Relaxed surfaces of PtAl (P213)

Miller indices refer to the conventional cell with roughly a = 4.9 Å. A slab's termination, or an adsorbate's site, needn't be the most stable one. Unless it was free, the lattice is the bulk crystal's, which may come from another functional.

A (100) slab (8 Al and 8 Pt atoms), relaxed in RPBE:
16
Lattice="4.9443 0 0 0 4.9443 0 0 0 22.576" pbc="T T F"
Al 1.689 3.19 7.237
Pt 0.805 0.782 7.254
Al 3.257 0.807 7.924
Pt 4.151 3.281 8.031
Al 0.745 1.722 9.614
Pt 1.717 4.171 9.666
Pt 3.228 1.674 10.489
Al 4.186 4.174 10.485
Pt 0.756 0.798 12.087
Al 1.714 3.242 12.091
Pt 4.189 3.245 12.91
Al 3.217 0.75 12.962
Pt 1.679 4.136 14.545
Al 0.785 1.665 14.652
Pt 3.277 1.691 15.322
Al 4.161 4.227 15.339

A (100) slab with Cl added as an adsorbate (16 Al, 1 Cl and 16 Pt atoms), relaxed in RPBE with the first 20 atoms held:
33
Lattice="4.9443 4.9443 0 -4.9443 4.9443 0 0 0 22.576" pbc="T T F"
Al 1.689 3.19 5.987
Pt -4.139 5.726 6.004
Pt 0.805 5.726 6.004
Al 1.689 8.134 5.987
Al -1.687 5.751 6.674
Al 3.257 5.751 6.674
Pt -0.794 3.281 6.781
Pt -0.794 8.225 6.781
Al 0.745 1.722 8.364
Pt -3.228 4.171 8.416
Pt 1.717 4.171 8.416
Al 0.745 6.666 8.364
Al -0.758 4.174 9.235
Pt -1.716 6.618 9.239
Pt 3.228 6.618 9.239
Al -0.758 9.119 9.235
Pt 0.756 0.798 10.837
Al -3.23 3.242 10.841
Al 1.714 3.242 10.841
Pt 0.756 5.743 10.837
Pt -0.757 8.193 11.644
Pt -0.754 3.253 11.723
Al -1.707 5.686 11.728
Al 3.215 5.699 11.715
Pt -3.243 4.148 13.263
Pt 1.638 4.134 13.267
Al 0.777 1.658 13.378
Al 0.766 6.606 13.383
Pt 3.251 6.6 14.038
Pt -1.688 6.684 14.045
Al 4.153 4.226 14.07
Al -0.813 4.262 14.353
Cl -0.768 3.494 16.41
